Relaxed surfaces of Au5Hf12Re5Os4 (P4/mmm)

Miller indices refer to the conventional cell with roughly a = 3.3 Å, c = 42.0 Å. A slab's termination, or an adsorbate's site, needn't be the most stable one. Unless it was free, the lattice is the bulk crystal's, which may come from another functional.

A (001) slab (5 Au, 12 Hf, 4 Os and 5 Re atoms), relaxed in r2SCAN with the first 20 atoms held:
26
Lattice="3.3037 0 0 0 3.3037 0 0 0 55.4435" pbc="T T F"
Hf 0 0 12.293
Os 1.652 1.652 13.906
Hf 0 0 15.518
Os 1.652 1.652 17.096
Hf 0 0 18.745
Re 1.652 1.652 20.347
Hf 0 0 21.949
Os 1.652 1.652 23.598
Hf 0 0 25.176
Os 1.652 1.652 26.788
Hf 0 0 28.4
Re 1.652 1.652 30.045
Hf 0 0 31.573
Au 1.652 1.652 33.194
Au 0 0 34.873
Hf 1.652 1.652 36.475
Re 0 0 38.065
Hf 1.652 1.652 39.626
Au 0 0 41.408
Hf 1.652 1.652 43.19
Au 1.652 1.652 7.415
Hf 0 0 9.124
Re 1.652 1.652 10.644
Re 0 0 44.755
Hf 1.652 1.652 46.341
Au 0 0 48.042
